Relaxed structures: Zr3Pd on amorphous SiO2

The learned potential PET-MAD made the oxide and the electrode by melting and quenching. DFT then relaxed the atoms toward forces of 0.1 eV/Å.

A periodic stack of oxide and electrode (O68Pd14Si34Zr43), relaxed in r2SCAN:
159
Lattice="10.5 0 0 0 10.5 0 0 0 26.4333" pbc="T T T"
Si 7.616 8.816 0
O 2.435 7.153 0.199
O 6.98 7.366 0.336
O 5.585 5.087 0.559
Si 3.579 8.154 0.759
Si 5.341 3.566 1.056
O 9.414 3.704 1.066
Si 0.333 4.5 1.16
O 1.656 3.579 1.33
Si 6.039 6.467 1.286
O 7.805 9.709 1.323
O 6.799 2.95 1.353
O 4.687 7.304 1.574
O 3.033 9.311 1.726
Si 8.274 3.021 2.012
O 2.625 1.372 2.205
O 8.753 1.517 2.268
O 4.241 3.535 2.253
Si 2.709 2.97 2.404
O 0.203 5.441 2.456
O 6.888 6.089 2.611
Si 8.523 10.454 2.565
O 9.968 9.797 2.816
Si 2.964 10.441 2.872
O 8.084 3.849 3.4
O 4.326 0.148 3.728
O 0.566 7.627 3.705
O 2.251 3.423 3.878
Si 7.593 5.326 3.86
Si 0.028 6.135 3.894
O 1.831 9.952 3.902
O 7.621 10.293 3.879
Si 0.416 9.197 3.977
O 8.95 6.096 4.334
O 5.076 7.428 4.508
O 6.433 5.222 5.022
O 1.006 5.437 4.986
Si 2.244 4.404 5.145
Si 4.46 0.467 5.33
O 3.702 5.156 5.258
Si 5.051 6.012 5.349
O 10.334 9.367 5.463
Si 7.313 10.479 5.454
O 5.999 0.933 5.593
O 3.362 1.52 5.793
Si 5.364 8.348 5.849
O 6.844 8.976 5.95
O 0.732 1.273 6.087
O 4.267 9.5 6.065
O 8.59 0.554 6.25
Si 10.161 0.12 6.489
O 1.915 3.548 6.492
O 5.144 6.952 6.793
Si 2.118 1.816 6.88
O 10.454 10.161 8.007
Zr 0.945 4.11 8.479
Pd 8.829 3.36 8.701
Zr 4.313 7.071 8.91
Pd 5.433 2.122 8.955
Pd 2.572 1.518 9.123
Zr 1.812 9.228 9.115
Pd 3.695 4.354 9.231
Pd 7.345 9.987 9.287
Zr 10.137 1.071 9.634
Pd 1.724 6.425 9.685
Zr 6.518 4.686 9.862
Zr 8.95 6.966 9.88
Zr 4.74 10.161 10.186
Pd 6.229 7.532 10.67
Zr 7.271 1.83 10.907
Pd 1.583 3.351 10.929
Zr 9.429 4.203 11.101
Pd 0.229 8.614 11.096
Zr 4.344 2.587 11.45
Zr 4.006 5.41 11.634
Zr 2.008 0.549 11.774
Zr 8.076 9.514 11.751
Zr 3.153 8.278 12.031
Zr 0.998 6.23 12.306
Pd 10.035 1.717 12.379
Zr 6.769 4.281 12.862
Zr 8.635 6.758 12.959
Zr 4.966 0.179 13.166
Zr 5.733 7.638 13.453
Zr 2.03 3.525 13.569
Zr 0.186 9.332 13.671
Zr 7.799 1.222 13.91
Zr 9.44 4.115 14.215
Zr 3.653 5.833 14.57
Zr 7.984 8.955 14.879
Zr 4.929 3.022 15.026
Zr 2.687 0.899 15.171
Zr 2.858 8.486 15.217
Zr 0.102 1.699 15.323
Zr 0.365 6.494 15.307
Zr 7.402 5.907 15.804
Pd 7.545 3.003 15.894
Zr 5.683 0.255 16.284
Zr 2.337 3.916 16.576
Zr 0.518 9.419 16.647
Zr 5.298 7.731 16.692
Zr 8.534 0.732 17.2
Zr 9.862 4.013 17.275
Pd 4.708 5.087 17.469
Pd 4.183 2.108 17.624
Pd 8.022 8.485 17.604
Zr 1.84 6.87 17.85
Zr 1.176 1.551 18.074
Zr 6.685 3.477 18.252
Zr 3.32 9.514 18.257
Si 10.037 8.43 18.89
O 8.637 4.643 18.973
Zr 6.186 9.639 18.997
O 10.369 6.729 19.193
Zr 4.454 6.911 19.47
O 2.381 0.216 19.724
Si 9.523 5.581 19.963
O 1.081 2.253 20.315
O 9.95 8.833 20.531
O 0.272 4.754 20.623
Si 1.869 0.956 21.011
O 8.645 6.139 21.188
Si 0.276 3.305 21.264
O 9.281 2.788 21.367
O 6.729 2.452 21.611
O 8.556 0.277 21.652
Si 9.889 9.808 21.769
O 0.749 0.196 21.906
O 2.962 1.659 21.993
Si 8.206 1.791 22
O 3.89 6.84 21.985
O 6.643 7.241 22.289
O 3.456 4.28 22.475
Si 7.851 6.181 22.567
O 1.026 3.292 22.703
Si 2.596 2.954 22.905
Si 5.18 7.414 22.908
O 7.204 4.758 22.959
Si 6.776 3.221 23.1
Si 3.549 5.702 23.223
O 9.681 9.053 23.169
O 4.981 8.909 23.428
O 8.012 2.236 23.587
O 8.763 6.689 23.8
O 5.467 3.107 23.99
O 4.885 6.234 24.029
O 2.346 5.772 24.282
Si 9.63 7.96 24.331
O 2.951 2.603 24.435
O 4.715 0.662 24.635
O 0.625 7.541 24.728
Si 4.456 2.213 24.879
Si 5.144 9.645 24.864
O 6.665 9.593 25.38
Si 1.507 6.452 25.506
O 9.014 8.573 25.688
O 4.207 8.895 25.913
O 0.563 5.363 26.239
O 4.652 2.615 26.399

A periodic stack of oxide and electrode (O68Pd14Si34Zr43), relaxed in r2SCAN:
159
Lattice="10.5 0 0 0 10.5 0 0 0 27.0068" pbc="T T T"
O 4.953 1.016 0.075
O 7.654 7.531 0.795
O 2.947 10.042 1.098
Si 9.165 7.071 1.187
Si 6.477 8.582 1.187
O 6.739 10.211 1.389
Si 5.772 1.019 1.464
O 9.724 5.568 1.525
O 6.374 2.523 1.867
O 1.896 5.593 2.218
O 0.439 3.448 2.432
O 3.998 3.91 2.433
Si 0.377 5.055 2.547
O 0.926 9.028 2.49
Si 2.142 10.09 2.498
O 1.332 0.995 2.605
O 9.339 7.75 2.643
O 4.615 1.22 2.663
O 6.043 8.165 2.664
Si 5.08 2.79 2.896
Si 3.249 5.234 3.053
O 4.305 6.432 3.135
Si 0.693 2.207 3.429
Si 10.135 8.877 3.457
O 9.09 10.124 3.545
O 3.099 9.655 3.739
Si 5.594 7.145 3.808
O 0.063 5.497 4.091
O 9.744 1.997 4.162
O 6.719 6.025 4.228
O 5.432 3.151 4.433
O 1.884 2.553 4.483
O 2.8 4.989 4.593
Si 8.848 0.74 4.688
O 7.237 0.906 4.95
O 0.052 8.606 5.001
O 5.349 8.03 5.115
Si 3.17 10.084 5.308
O 4.458 0.609 5.367
Si 2.283 3.744 5.476
O 8.606 4.627 5.513
O 1.658 0.062 5.644
Si 10.16 5.148 5.614
Si 7.272 5.554 5.69
Si 5.969 0.683 5.974
Si 5.162 3.376 6.015
O 9.521 0.3 6.118
O 0.864 4.121 6.226
Si 0.376 9.666 6.289
O 3.582 3.385 6.387
O 6.03 4.696 6.425
O 3.534 8.98 6.487
O 7.523 6.748 6.732
Si 5.126 8.364 6.727
O 5.879 2.124 6.827
O 10.265 6.175 6.842
O 6.143 9.829 6.86
Zr 9.117 7.449 8.124
Zr 9.265 0.918 8.416
Zr 6.073 6.384 8.515
Zr 0.515 4.868 8.558
Pd 0.543 9.433 8.557
Pd 1.292 1.98 8.909
Zr 3.154 8.511 8.851
Zr 6.966 2.852 8.983
Zr 6.191 9.492 9.273
Pd 8.569 4.908 9.611
Zr 3.814 1.02 9.671
Pd 2.839 5.603 9.832
Zr 0.722 7.391 10.412
Pd 9.479 2.484 10.496
Pd 8.925 9.686 10.487
Pd 4.998 7.247 10.72
Zr 5.17 4.244 10.777
Zr 0.909 0.18 10.973
Zr 8.087 7.045 10.988
Zr 1.866 3.326 11.239
Zr 6.5 1.226 11.678
Zr 3.81 9.386 11.964
Pd 3.646 1.739 12.147
Zr 10.364 5.124 12.185
Pd 6.717 9.007 12.179
Zr 7.814 3.901 12.401
Zr 2.855 6.19 12.616
Pd 10.138 2.172 13.119
Zr 0.673 8.369 13.098
Zr 5.909 6.478 13.202
Zr 8.834 10.183 13.494
Zr 5.115 3.574 13.674
Zr 1.763 0.625 13.869
Zr 8.806 6.96 14.206
Pd 4.376 0.984 14.633
Zr 2.268 3.432 14.636
Zr 5.976 9.37 14.761
Zr 7.225 1.873 15.018
Zr 2.938 8.61 15.04
Zr 9.726 4.044 15.172
Zr 1.231 6.226 15.613
Zr 4.139 5.941 15.728
Zr 7.006 4.909 15.84
Zr 10.283 1.401 16.033
Pd 7.433 7.839 16.441
Zr 0.235 8.994 16.627
Zr 2.745 0.695 16.898
Zr 4.788 3.261 16.87
Pd 5.729 0.827 17.124
Pd 4.823 8.767 17.259
Zr 1.345 3.74 17.391
Zr 9.412 6.152 17.378
Zr 8.22 2.927 17.717
Zr 7.916 10.107 17.851
Zr 2.552 7.639 18.069
Zr 5.987 6.49 18.202
Zr 0.136 0.892 18.631
Si 0.152 8.573 19.383
O 7.662 9.581 19.791
O 1.805 7.968 20.246
O 6.831 7.101 20.401
O 9.508 7.815 20.411
O 0.297 10.086 20.4
Si 7.989 8.34 20.72
O 2.657 5.614 20.93
O 5.219 5.08 21.053
Si 2.703 7.2 21.347
O 4.331 7.557 21.278
Si 5.66 6.615 21.463
O 0.942 1.786 21.591
O 3.171 3.192 21.702
Si 3.753 4.692 21.701
Si 0.522 0.228 21.852
O 7.754 8.633 22.318
Si 1.825 2.786 22.528
O 9.777 0.052 22.922
O 2.325 7.249 22.939
O 1.556 9.95 22.875
O 0.967 4.093 23.035
O 6.269 6.674 22.955
O 3.9 5.204 23.244
Si 7.07 7.936 23.615
O 2.257 2.012 23.88
Si 0.346 9.897 24.015
Si 3.085 6.342 24.079
O 5.989 8.849 24.424
O 0.069 8.405 24.521
Si 0.768 4.632 24.582
O 10.049 5.692 24.742
O 8.159 7.451 24.702
O 2.059 5.518 25.017
O 4.017 7.231 25.036
O 0.533 0.492 25.202
Si 9.682 7.221 25.198
Si 1.446 1.848 25.28
O 0.645 3.264 25.486
Si 4.795 8.572 25.5
O 3.72 9.794 25.585
O 2.501 1.563 26.453
Si 3.503 0.346 26.81
O 9.919 7.421 26.791
O 5.398 8.392 27
